Relaxed structures from a DFT study of interstitial F at the metastable form of the coincidence interface of Al3Sc(111) with N-terminated wurtzite AlN(000-1)

They can include metastable forms and reference structures, such as a clean host or a free molecule. Learned potentials proposed many of the starting structures, and made any amorphous part.

A slab (Al133FN52Sc27, net moment 5.4 μB), relaxed in r2SCAN with the first 42 atoms held:
213
Lattice="11.5584 0 0 -5.7792 10.0099 0 0 0 37.69" pbc="T T F"
N 8.051 0.807 13.53
N -0.331 1.564 13.531
Al 9.42 2.101 13.467
N 8.975 3.933 13.534
N 4.977 0.054 13.588
N 2.796 2.352 13.649
N 5.889 3.166 13.575
N 0.543 4.616 13.584
N 3.635 5.432 13.571
N -1.694 6.969 13.589
N 1.389 7.705 13.645
N 4.478 8.525 13.577
N -3.926 9.286 13.589
N 6.724 6.248 13.651
Al 3.196 0.533 14.184
Al 6.301 1.373 14.181
Al 0.986 2.839 14.209
Al 4.128 3.683 14.192
Al 7.207 4.435 14.203
Al -1.216 5.163 14.187
Al 1.875 5.885 14.189
Al 4.902 6.737 14.185
Al -3.457 7.501 14.184
Al -0.384 8.271 14.18
Al 2.717 9.033 14.196
Al 5.828 9.775 14.185
Al -2.169 7.077 16.733
Al -3.611 9.604 16.727
Al -0.705 9.588 16.729
Al 6.504 2.029 16.802
Al 0.692 2.117 16.83
Sc 3.564 2.085 16.826
Al 5.026 4.549 16.766
Al 7.94 4.536 16.832
Al -0.761 4.61 16.803
Al 2.16 4.64 16.764
Sc 6.538 7.043 16.824
Sc 0.753 7.132 16.829
Al 3.672 7.075 16.76
Al 2.222 9.6 16.828
Al 5.111 9.616 16.797
Sc 9.395 2.08 16.916
F -3.496 7.517 4.92
N -3.478 7.492 6.416
N 3.198 0.56 6.538
N 4.081 3.641 6.538
N 1.847 5.936 6.545
N 4.961 6.725 6.508
N -0.371 8.258 6.526
N 6.309 1.322 6.56
N 0.953 2.854 6.608
N 7.195 4.408 6.553
N -1.257 5.178 6.571
N 2.742 9.027 6.564
N 5.849 9.806 6.639
Al 5.027 0.025 6.835
N 9.418 2.099 6.823
Al -1.63 6.957 6.849
Al 4.57 8.497 6.85
Al 8.045 0.842 6.879
Al -0.342 1.573 6.868
Al 2.69 2.372 6.867
Al 5.875 3.063 6.86
Al 9.017 3.918 6.877
Al 0.475 4.613 6.855
Al 3.675 5.483 6.857
Al 6.674 6.216 6.851
Al 1.351 7.754 6.862
Al -3.974 9.319 6.881
N 4.937 0.047 8.811
Al 9.406 2.094 8.843
N 2.801 2.335 8.801
N 5.852 3.179 8.799
N 0.546 4.698 8.82
N 3.614 5.41 8.803
N 6.773 6.235 8.779
N -1.736 6.998 8.802
N 1.419 7.724 8.801
N 4.476 8.501 8.821
N -3.879 9.26 8.804
N 8.059 0.766 8.894
N 8.931 3.929 8.891
N -0.354 1.591 8.987
Al 6.274 1.337 9.183
Al 0.999 2.886 9.181
Al -1.248 5.207 9.194
Al 4.96 6.718 9.201
Al -0.382 8.262 9.204
Al 5.852 9.771 9.161
Al 3.199 0.546 9.298
Al 4.082 3.638 9.29
Al 7.175 4.45 9.289
Al 1.856 5.947 9.295
Al -3.466 7.489 9.322
Al 2.733 8.997 9.299
N 6.264 1.353 11.15
N 5.867 9.744 11.148
N 3.181 0.558 11.219
N 1.028 2.882 11.162
N 4.085 3.641 11.206
N 7.163 4.455 11.202
N -1.226 5.202 11.159
N 1.861 5.95 11.212
N 4.965 6.713 11.169
N -3.479 7.484 11.23
N -0.363 8.262 11.18
N 2.718 8.991 11.213
Al -0.319 1.567 11.435
Al 8.029 0.79 11.544
N 9.402 2.107 11.454
Al 4.97 0.05 11.641
Al 8.965 3.959 11.552
Al 0.534 4.645 11.643
Al -1.685 6.974 11.649
Al 4.513 8.511 11.637
Al 2.764 2.359 11.679
Al 5.864 3.141 11.657
Al 3.639 5.439 11.652
Al 6.722 6.232 11.688
Al 1.391 7.724 11.679
Al -3.937 9.285 11.662
Sc 0.757 0.441 19.227
Al 3.627 0.398 19.17
Sc 6.516 0.378 19.221
Al 9.42 0.395 19.204
Al -0.712 2.944 19.206
Al 2.159 2.945 19.174
Al 5.07 2.906 19.155
Al 7.926 2.907 19.206
Sc -2.197 5.431 19.223
Al 0.717 5.419 19.154
Sc 3.619 5.42 19.227
Al 6.493 5.392 19.174
Al -3.596 7.937 19.171
Al -0.732 7.923 19.171
Al 2.206 7.92 19.173
Al 5.073 7.933 19.152
Al -0.703 1.249 21.567
Al 5.065 1.242 21.562
Al 7.952 1.24 21.564
Al 2.18 1.252 21.567
Sc 6.502 3.746 21.553
Al -2.164 3.76 21.566
Sc 0.732 3.761 21.552
Al 3.619 3.755 21.567
Al 5.065 6.247 21.564
Al -3.609 6.255 21.561
Al -0.718 6.258 21.554
Al 2.182 6.253 21.56
Sc 3.631 8.749 21.55
Al -5.038 8.761 21.562
Sc -2.158 8.755 21.551
Al 0.733 8.753 21.559
Al 0.735 2.079 23.924
Sc 3.625 2.081 23.949
Al 6.51 2.08 23.919
Sc 9.402 2.083 23.93
Al -0.712 4.587 23.922
Al 2.178 4.587 23.921
Al 5.073 4.581 23.924
Al 7.956 4.582 23.921
Al -2.157 7.093 23.927
Sc 0.728 7.088 23.929
Al 3.628 7.08 23.913
Sc 6.519 7.085 23.936
Al -3.592 9.588 23.933
Al -0.719 9.586 23.926
Al 2.171 9.59 23.914
Al 5.076 9.589 23.922
Sc 0.735 0.41 26.294
Al 3.629 0.402 26.336
Sc 6.508 0.413 26.254
Al 9.397 0.431 26.285
Al -0.715 2.92 26.288
Al 2.177 2.916 26.302
Al 5.083 2.91 26.309
Al 7.958 2.918 26.3
Sc -2.149 5.424 26.26
Al 0.731 5.429 26.302
Sc 3.641 5.419 26.276
Al 6.526 5.418 26.312
Al -3.581 7.93 26.321
Al -0.718 7.922 26.332
Al 2.158 7.915 26.274
Al 5.081 7.921 26.28
Al 8.018 1.272 28.635
Al 9.369 3.743 28.605
Sc 0.714 3.761 28.647
Al 2.245 6.202 28.601
Sc 3.606 8.737 28.569
Al -0.701 1.234 28.671
Al 2.146 1.239 28.692
Al 5.15 1.196 28.748
Sc 6.488 3.737 28.689
Al 3.633 3.763 28.666
Al -3.574 6.245 28.68
Al 5.079 6.246 28.69
Al -0.731 6.269 28.714
Al 0.735 8.715 28.652
Al -5.047 8.773 28.716
Sc -2.18 8.779 28.807
Al 0.964 7.032 30.805
Al 9.546 2.246 30.913
Al 0.752 2.09 31.035
Sc 3.624 2.086 30.968
Al 2.275 4.604 31.002
Al 8.29 4.691 30.999
Al 3.685 7.121 31.034
Sc 6.639 7.062 31.045
Al 5.016 9.644 31.042
Sc 2.033 9.779 31.049
Al 4.961 4.712 31.089
Al -3.846 9.747 31.151

A slab (Al133FN52Sc27, net moment 5.4 μB), relaxed in r2SCAN with the first 42 atoms held:
213
Lattice="11.5584 0 0 -5.7792 10.0099 0 0 0 37.69" pbc="T T F"
N 8.051 0.807 13.53
N -0.331 1.564 13.531
Al 9.42 2.101 13.467
N 8.975 3.933 13.534
N 4.977 0.054 13.588
N 2.796 2.352 13.649
N 5.889 3.166 13.575
N 0.543 4.616 13.584
N 3.635 5.432 13.571
N -1.694 6.969 13.589
N 1.389 7.705 13.645
N 4.478 8.525 13.577
N -3.926 9.286 13.589
N 6.724 6.248 13.651
Al 3.196 0.533 14.184
Al 6.301 1.373 14.181
Al 0.986 2.839 14.209
Al 4.128 3.683 14.192
Al 7.207 4.435 14.203
Al -1.216 5.163 14.187
Al 1.875 5.885 14.189
Al 4.902 6.737 14.185
Al -3.457 7.501 14.184
Al -0.384 8.271 14.18
Al 2.717 9.033 14.196
Al 5.828 9.775 14.185
Al -2.169 7.077 16.733
Al -3.611 9.604 16.727
Al -0.705 9.588 16.729
Al 6.504 2.029 16.802
Al 0.692 2.117 16.83
Sc 3.564 2.085 16.826
Al 5.026 4.549 16.766
Al 7.94 4.536 16.832
Al -0.761 4.61 16.803
Al 2.16 4.64 16.764
Sc 6.538 7.043 16.824
Sc 0.753 7.132 16.829
Al 3.672 7.075 16.76
Al 2.222 9.6 16.828
Al 5.111 9.616 16.797
Sc 9.395 2.08 16.916
F 7.215 4.412 4.927
N 7.191 4.411 6.424
N 3.197 0.563 6.546
N 4.077 3.644 6.53
N 1.847 5.939 6.542
N 4.961 6.73 6.506
N -3.475 7.494 6.539
N -0.372 8.26 6.524
N 6.307 1.321 6.561
N 0.952 2.857 6.612
N -1.256 5.183 6.57
N 2.741 9.029 6.564
N 5.851 9.806 6.641
Al 5.026 0.026 6.839
N 9.417 2.099 6.819
Al -1.644 6.963 6.841
Al 8.043 0.844 6.876
Al -0.342 1.573 6.868
Al 2.689 2.374 6.868
Al 5.857 3.053 6.858
Al 9.034 3.915 6.882
Al 0.475 4.618 6.855
Al 3.675 5.485 6.851
Al 6.679 6.248 6.852
Al 1.35 7.756 6.861
Al 4.569 8.5 6.852
Al -3.97 9.307 6.884
N 4.938 0.049 8.813
Al 9.402 2.097 8.843
N 2.804 2.338 8.802
N 5.862 3.189 8.782
N 0.545 4.698 8.821
N 3.612 5.41 8.8
N 6.765 6.212 8.779
N -1.727 6.997 8.815
N 1.42 7.726 8.8
N 4.477 8.501 8.822
N -3.884 9.271 8.82
N 8.059 0.767 8.893
N 8.918 3.934 8.868
N -0.357 1.595 8.986
Al 6.275 1.342 9.179
Al 1 2.888 9.181
Al -1.251 5.203 9.192
Al 4.958 6.716 9.2
Al -0.379 8.265 9.207
Al 5.848 9.776 9.165
Al 3.201 0.55 9.299
Al 4.088 3.64 9.287
Al 7.174 4.446 9.32
Al 1.855 5.947 9.294
Al -3.47 7.485 9.296
Al 2.734 8.998 9.299
N 6.264 1.356 11.148
N 3.183 0.56 11.221
N 1.029 2.883 11.162
N 4.088 3.642 11.203
N 7.165 4.453 11.215
N -1.228 5.199 11.158
N 1.861 5.951 11.212
N 4.965 6.713 11.169
N -3.482 7.482 11.219
N -0.362 8.263 11.182
N 2.718 8.992 11.213
N 5.865 9.746 11.15
Al -0.318 1.568 11.438
Al 8.028 0.791 11.544
N 9.402 2.109 11.454
Al 4.971 0.051 11.64
Al 8.968 3.96 11.564
Al 0.534 4.646 11.642
Al -1.688 6.975 11.643
Al 4.513 8.511 11.637
Al 2.765 2.36 11.679
Al 5.863 3.138 11.664
Al 3.639 5.439 11.652
Al 6.723 6.237 11.689
Al 1.392 7.724 11.681
Al -3.936 9.283 11.656
Sc 0.757 0.441 19.227
Al 3.627 0.398 19.17
Sc 6.516 0.378 19.221
Al 9.42 0.395 19.204
Al -0.712 2.944 19.206
Al 2.159 2.945 19.174
Al 5.07 2.906 19.155
Al 7.926 2.907 19.205
Sc -2.197 5.431 19.223
Al 0.717 5.419 19.154
Sc 3.619 5.42 19.227
Al 6.493 5.392 19.173
Al -3.596 7.937 19.171
Al -0.732 7.923 19.171
Al 2.206 7.92 19.173
Al 5.073 7.933 19.152
Al -0.703 1.249 21.567
Al 5.065 1.241 21.562
Al 7.952 1.24 21.564
Al 2.18 1.252 21.567
Sc 6.502 3.746 21.553
Al -2.164 3.76 21.566
Sc 0.732 3.761 21.551
Al 3.619 3.755 21.567
Al 5.065 6.247 21.564
Al -3.609 6.255 21.56
Al -0.718 6.258 21.554
Al 2.182 6.253 21.56
Sc 3.631 8.749 21.55
Al -5.038 8.761 21.562
Sc -2.158 8.755 21.551
Al 0.732 8.753 21.559
Al 0.735 2.078 23.923
Sc 3.625 2.081 23.949
Al 6.51 2.08 23.919
Sc 9.402 2.084 23.93
Al -0.712 4.587 23.922
Al 2.178 4.587 23.921
Al 5.073 4.581 23.923
Al 7.956 4.582 23.921
Al -2.157 7.092 23.926
Sc 0.728 7.088 23.929
Al 3.629 7.08 23.913
Sc 6.519 7.085 23.935
Al -3.593 9.588 23.932
Al -0.719 9.586 23.926
Al 2.171 9.591 23.914
Al 5.076 9.589 23.922
Sc 0.734 0.41 26.294
Al 3.629 0.402 26.335
Sc 6.508 0.413 26.254
Al 9.397 0.431 26.285
Al -0.715 2.92 26.288
Al 2.177 2.916 26.302
Al 5.082 2.91 26.309
Al 7.958 2.918 26.3
Sc -2.149 5.424 26.26
Al 0.731 5.429 26.302
Sc 3.64 5.419 26.276
Al 6.526 5.417 26.312
Al -3.581 7.93 26.321
Al -0.718 7.922 26.331
Al 2.158 7.915 26.274
Al 5.081 7.92 26.28
Al 8.019 1.272 28.636
Al 9.369 3.743 28.605
Sc 0.714 3.761 28.648
Al 2.245 6.202 28.6
Sc 3.606 8.737 28.569
Al -0.701 1.234 28.67
Al 2.146 1.239 28.692
Al 5.149 1.196 28.747
Sc 6.487 3.736 28.689
Al 3.633 3.763 28.665
Al -3.575 6.245 28.679
Al 5.08 6.245 28.69
Al -0.73 6.269 28.712
Al 0.736 8.714 28.651
Al -5.047 8.773 28.716
Sc -2.179 8.778 28.806
Al 0.965 7.031 30.804
Al 9.55 2.245 30.913
Al 0.754 2.09 31.035
Sc 3.625 2.087 30.968
Al 2.278 4.604 31.001
Al 8.287 4.688 30.997
Al 3.686 7.121 31.033
Sc 6.64 7.063 31.044
Al 5.017 9.644 31.042
Sc 2.034 9.778 31.05
Al 4.964 4.711 31.091
Al -3.845 9.746 31.15

A slab (Al133FN52Sc27, net moment 5.2 μB), relaxed in r2SCAN with the first 42 atoms held:
213
Lattice="11.5584 0 0 -5.7792 10.0099 0 0 0 37.69" pbc="T T F"
N 8.051 0.807 13.53
N -0.331 1.564 13.531
Al 9.42 2.101 13.467
N 8.975 3.933 13.534
N 4.977 0.054 13.588
N 2.796 2.352 13.649
N 5.889 3.166 13.575
N 0.543 4.616 13.584
N 3.635 5.432 13.571
N -1.694 6.969 13.589
N 1.389 7.705 13.645
N 4.478 8.525 13.577
N -3.926 9.286 13.589
N 6.724 6.248 13.651
Al 3.196 0.533 14.184
Al 6.301 1.373 14.181
Al 0.986 2.839 14.209
Al 4.128 3.683 14.192
Al 7.207 4.435 14.203
Al -1.216 5.163 14.187
Al 1.875 5.885 14.189
Al 4.902 6.737 14.185
Al -3.457 7.501 14.184
Al -0.384 8.271 14.18
Al 2.717 9.033 14.196
Al 5.828 9.775 14.185
Al -2.169 7.077 16.733
Al -3.611 9.604 16.727
Al -0.705 9.588 16.729
Al 6.504 2.029 16.802
Al 0.692 2.117 16.83
Sc 3.564 2.085 16.826
Al 5.026 4.549 16.766
Al 7.94 4.536 16.832
Al -0.761 4.61 16.803
Al 2.16 4.64 16.764
Sc 6.538 7.043 16.824
Sc 0.753 7.132 16.829
Al 3.672 7.075 16.76
Al 2.222 9.6 16.828
Al 5.111 9.616 16.797
Sc 9.395 2.08 16.916
F -0.357 8.24 4.919
N -0.377 8.262 6.415
N 3.182 0.563 6.521
N 4.071 3.637 6.541
N -1.266 5.175 6.528
N 1.84 5.941 6.538
N 4.948 6.734 6.511
N -3.491 7.503 6.537
N 6.308 1.329 6.574
N 7.188 4.422 6.558
N 2.741 9.041 6.564
N 0.943 2.853 6.737
N 9.411 2.1 6.847
N 5.839 9.812 6.782
Al 4.961 0.119 6.854
Al 8.049 0.81 6.876
Al -0.362 1.578 6.897
Al 2.697 2.331 6.869
Al 5.873 3.073 6.868
Al 9.012 3.921 6.879
Al 0.461 4.629 6.86
Al 3.666 5.479 6.865
Al 6.671 6.24 6.859
Al -1.709 6.907 6.863
Al 1.448 7.769 6.874
Al 4.518 8.511 6.861
Al -3.946 9.337 6.881
N 4.963 0.003 8.796
N 2.824 2.341 8.815
N 5.85 3.18 8.805
N 0.535 4.727 8.82
N 3.604 5.416 8.807
N 6.76 6.229 8.797
N -1.703 7.021 8.788
N 1.361 7.731 8.788
N 4.459 8.473 8.849
N -3.872 9.257 8.831
N 8.049 0.786 8.925
Al 9.379 2.111 8.861
N 8.927 3.952 8.887
N -0.386 1.603 9.091
Al 1.009 2.904 9.101
Al 5.846 9.752 9.081
Al 6.271 1.335 9.188
Al -1.246 5.214 9.211
Al 4.952 6.713 9.228
Al 3.209 0.542 9.267
Al 4.08 3.645 9.301
Al 7.17 4.449 9.299
Al 1.844 5.958 9.3
Al -3.466 7.492 9.302
Al -0.381 8.262 9.322
Al 2.715 9.003 9.26
N 1.033 2.898 11.134
N 5.863 9.735 11.127
N 3.185 0.558 11.205
N 6.248 1.353 11.153
Al -0.341 1.576 11.225
N 4.083 3.647 11.213
N 7.16 4.455 11.208
N -1.231 5.208 11.163
N 1.858 5.959 11.214
N 4.962 6.708 11.183
N -3.475 7.479 11.221
N -0.369 8.262 11.227
N 2.707 8.989 11.197
N 9.386 2.116 11.447
Al 8.023 0.791 11.525
Al 8.959 3.962 11.56
Al 0.535 4.64 11.639
Al 4.51 8.519 11.619
Al -3.946 9.29 11.641
Al 4.959 0.062 11.66
Al 2.753 2.359 11.66
Al 5.859 3.142 11.66
Al 3.635 5.439 11.657
Al 6.722 6.235 11.687
Al -1.698 6.97 11.672
Al 1.4 7.727 11.697
Sc 0.755 0.442 19.227
Al 3.626 0.398 19.17
Sc 6.515 0.378 19.221
Al 9.419 0.395 19.205
Al -0.713 2.944 19.207
Al 2.157 2.945 19.175
Al 5.07 2.906 19.156
Al 7.924 2.908 19.206
Sc -2.198 5.431 19.224
Al 0.716 5.418 19.154
Sc 3.618 5.419 19.229
Al 6.491 5.393 19.174
Al -3.597 7.938 19.171
Al -0.733 7.923 19.17
Al 2.206 7.92 19.174
Al 5.071 7.935 19.152
Al -0.704 1.249 21.568
Al 5.064 1.242 21.563
Al 7.951 1.24 21.564
Al 2.179 1.252 21.567
Sc 6.5 3.747 21.554
Al -2.166 3.76 21.567
Sc 0.731 3.761 21.554
Al 3.617 3.755 21.567
Al 5.064 6.248 21.565
Al -3.61 6.255 21.561
Al -0.719 6.258 21.555
Al 2.182 6.253 21.561
Sc 3.63 8.749 21.552
Al -5.04 8.761 21.562
Sc -2.159 8.756 21.551
Al 0.731 8.753 21.56
Al 0.734 2.079 23.925
Sc 3.624 2.081 23.95
Al 6.508 2.08 23.92
Sc 9.401 2.084 23.93
Al -0.714 4.588 23.923
Al 2.177 4.588 23.922
Al 5.072 4.582 23.924
Al 7.954 4.582 23.922
Al -2.158 7.093 23.927
Sc 0.727 7.089 23.93
Al 3.627 7.08 23.914
Sc 6.518 7.085 23.936
Al -3.593 9.588 23.933
Al -0.72 9.586 23.926
Al 2.17 9.591 23.915
Al 5.074 9.589 23.923
Sc 0.734 0.41 26.295
Al 3.628 0.403 26.336
Sc 6.507 0.414 26.255
Al 9.396 0.431 26.286
Al -0.716 2.92 26.289
Al 2.175 2.916 26.303
Al 5.081 2.911 26.31
Al 7.957 2.918 26.301
Sc -2.15 5.424 26.261
Al 0.73 5.429 26.303
Sc 3.639 5.419 26.277
Al 6.525 5.418 26.313
Al -3.582 7.93 26.322
Al -0.719 7.923 26.333
Al 2.157 7.915 26.275
Al 5.079 7.921 26.281
Al 8.017 1.272 28.635
Al 9.368 3.744 28.606
Sc 0.712 3.761 28.648
Al 2.244 6.203 28.602
Sc 3.605 8.737 28.569
Al -0.702 1.234 28.671
Al 2.145 1.239 28.692
Al 5.149 1.196 28.749
Sc 6.487 3.737 28.691
Al 3.631 3.764 28.667
Al -3.576 6.246 28.68
Al 5.078 6.246 28.691
Al -0.732 6.269 28.714
Al 0.734 8.715 28.652
Al -5.048 8.773 28.717
Sc -2.181 8.779 28.808
Al 0.963 7.033 30.806
Al 9.546 2.247 30.914
Al 0.752 2.09 31.036
Sc 3.623 2.087 30.969
Al 2.274 4.604 31.003
Al 8.291 4.692 30.998
Al 3.684 7.122 31.035
Sc 6.638 7.062 31.045
Al 5.015 9.644 31.042
Sc 2.031 9.78 31.049
Al 4.96 4.712 31.091
Al -3.847 9.747 31.152

A slab (Al133FN52Sc27, net moment 5.3 μB), relaxed in r2SCAN with the first 42 atoms held:
213
Lattice="11.5584 0 0 -5.7792 10.0099 0 0 0 37.69" pbc="T T F"
N 8.051 0.807 13.53
N -0.331 1.564 13.531
Al 9.42 2.101 13.467
N 8.975 3.933 13.534
N 4.977 0.054 13.588
N 2.796 2.352 13.649
N 5.889 3.166 13.575
N 0.543 4.616 13.584
N 3.635 5.432 13.571
N -1.694 6.969 13.589
N 1.389 7.705 13.645
N 4.478 8.525 13.577
N -3.926 9.286 13.589
N 6.724 6.248 13.651
Al 3.196 0.533 14.184
Al 6.301 1.373 14.181
Al 0.986 2.839 14.209
Al 4.128 3.683 14.192
Al 7.207 4.435 14.203
Al -1.216 5.163 14.187
Al 1.875 5.885 14.189
Al 4.902 6.737 14.185
Al -3.457 7.501 14.184
Al -0.384 8.271 14.18
Al 2.717 9.033 14.196
Al 5.828 9.775 14.185
Al -2.169 7.077 16.733
Al -3.611 9.604 16.727
Al -0.705 9.588 16.729
Al 6.504 2.029 16.802
Al 0.692 2.117 16.83
Sc 3.564 2.085 16.826
Al 5.026 4.549 16.766
Al 7.94 4.536 16.832
Al -0.761 4.61 16.803
Al 2.16 4.64 16.764
Sc 6.538 7.043 16.824
Sc 0.753 7.132 16.829
Al 3.672 7.075 16.76
Al 2.222 9.6 16.828
Al 5.111 9.616 16.797
Sc 9.395 2.08 16.916
F 4.979 6.701 4.92
N 4.974 6.724 6.417
N 3.192 0.556 6.535
N 4.094 3.642 6.508
N 1.854 5.949 6.537
N -3.467 7.494 6.539
N -0.364 8.25 6.521
N 6.302 1.329 6.569
N 0.975 2.863 6.559
N 7.207 4.403 6.63
N 2.739 9.036 6.569
N 5.851 9.805 6.561
N -1.266 5.169 6.66
N 9.415 2.105 6.832
Al 5.848 3.181 6.849
Al 1.398 7.801 6.834
Al 8.105 0.782 6.887
Al -0.369 1.539 6.883
Al 2.806 2.399 6.851
Al 8.961 3.921 6.881
Al 0.47 4.673 6.88
Al 3.642 5.369 6.856
Al 6.785 6.153 6.873
Al -1.64 6.961 6.859
Al 4.502 8.591 6.851
Al -3.982 9.303 6.861
Al -0.796 9.991 6.864
N 4.959 0.065 8.804
N 2.745 2.325 8.791
N 5.85 3.099 8.82
N 0.595 4.642 8.812
N 3.654 5.465 8.79
N 6.721 6.266 8.792
N -1.732 7.004 8.827
N 1.398 7.692 8.805
N 4.526 8.477 8.803
N -3.879 9.275 8.803
N 8.036 0.791 8.899
N -0.319 1.591 8.898
Al 9.413 2.097 8.855
N 8.968 3.903 9.009
Al 4.083 3.633 9.2
Al 7.165 4.426 9.17
Al -1.227 5.196 9.154
Al -0.371 8.255 9.214
Al 2.735 8.984 9.195
Al 5.869 9.768 9.187
Al 3.196 0.554 9.291
Al 6.279 1.339 9.296
Al 1.005 2.861 9.299
Al 1.879 5.944 9.293
Al 4.967 6.733 9.321
Al -3.477 7.492 9.301
N -1.198 5.209 11.146
N 3.19 0.557 11.214
N 6.269 1.34 11.204
N 1.02 2.866 11.208
N 4.077 3.64 11.167
N 7.151 4.455 11.158
N 1.867 5.938 11.21
N 4.965 6.716 11.223
N -3.478 7.483 11.222
N -0.36 8.268 11.183
N 2.728 8.984 11.166
N 5.87 9.755 11.152
Al 8.968 3.941 11.408
Al 8.043 0.77 11.546
Al -0.308 1.552 11.547
N 9.424 2.08 11.451
Al 5.864 3.154 11.638
Al -1.682 6.968 11.638
Al 4.505 8.518 11.645
Al 4.97 0.042 11.663
Al 2.782 2.358 11.683
Al 0.533 4.652 11.66
Al 3.638 5.424 11.658
Al 6.738 6.216 11.685
Al 1.401 7.724 11.658
Al -3.927 9.277 11.661
Sc 0.757 0.44 19.227
Al 3.628 0.398 19.17
Sc 6.516 0.377 19.222
Al 9.421 0.394 19.204
Al -0.712 2.943 19.206
Al 2.159 2.945 19.174
Al 5.071 2.906 19.155
Al 7.927 2.907 19.206
Sc -2.197 5.43 19.223
Al 0.717 5.418 19.153
Sc 3.62 5.42 19.227
Al 6.494 5.391 19.174
Al -3.596 7.936 19.171
Al -0.732 7.923 19.171
Al 2.206 7.92 19.174
Al 5.074 7.933 19.153
Al -0.702 1.248 21.568
Al 5.065 1.241 21.562
Al 7.952 1.239 21.564
Al 2.181 1.252 21.567
Sc 6.503 3.745 21.554
Al -2.163 3.759 21.566
Sc 0.733 3.76 21.551
Al 3.619 3.755 21.567
Al 5.066 6.247 21.564
Al -3.608 6.254 21.56
Al -0.718 6.258 21.554
Al 2.183 6.253 21.56
Sc 3.632 8.748 21.55
Al -5.038 8.76 21.562
Sc -2.157 8.755 21.551
Al 0.733 8.753 21.559
Al 0.736 2.078 23.924
Sc 3.626 2.08 23.95
Al 6.51 2.079 23.92
Sc 9.402 2.083 23.93
Al -0.711 4.587 23.922
Al 2.179 4.587 23.921
Al 5.073 4.581 23.924
Al 7.956 4.581 23.922
Al -2.156 7.092 23.927
Sc 0.729 7.088 23.93
Al 3.629 7.079 23.913
Sc 6.52 7.084 23.936
Al -3.592 9.587 23.933
Al -0.718 9.586 23.926
Al 2.172 9.59 23.915
Al 5.077 9.588 23.922
Sc 0.735 0.41 26.294
Al 3.63 0.402 26.336
Sc 6.509 0.413 26.255
Al 9.398 0.43 26.285
Al -0.714 2.919 26.288
Al 2.177 2.915 26.302
Al 5.083 2.91 26.31
Al 7.958 2.917 26.3
Sc -2.148 5.424 26.26
Al 0.732 5.429 26.302
Sc 3.641 5.418 26.276
Al 6.527 5.417 26.312
Al -3.58 7.929 26.321
Al -0.717 7.922 26.332
Al 2.159 7.914 26.274
Al 5.082 7.92 26.281
Al 8.02 1.271 28.635
Al 9.37 3.743 28.604
Sc 0.714 3.761 28.647
Al 2.245 6.202 28.601
Sc 3.607 8.737 28.569
Al -0.7 1.233 28.67
Al 2.147 1.239 28.692
Al 5.151 1.195 28.748
Sc 6.489 3.736 28.691
Al 3.633 3.763 28.666
Al -3.575 6.245 28.678
Al 5.08 6.245 28.691
Al -0.731 6.268 28.713
Al 0.736 8.713 28.652
Al -5.046 8.773 28.716
Sc -2.179 8.778 28.807
Al 0.964 7.031 30.806
Al 9.549 2.246 30.913
Al 0.755 2.091 31.035
Sc 3.626 2.086 30.969
Al 2.275 4.602 31.002
Al 8.299 4.695 30.995
Al 3.686 7.121 31.034
Sc 6.64 7.061 31.044
Al 5.017 9.644 31.042
Sc 2.033 9.779 31.049
Al 4.96 4.712 31.09
Al -3.845 9.746 31.151
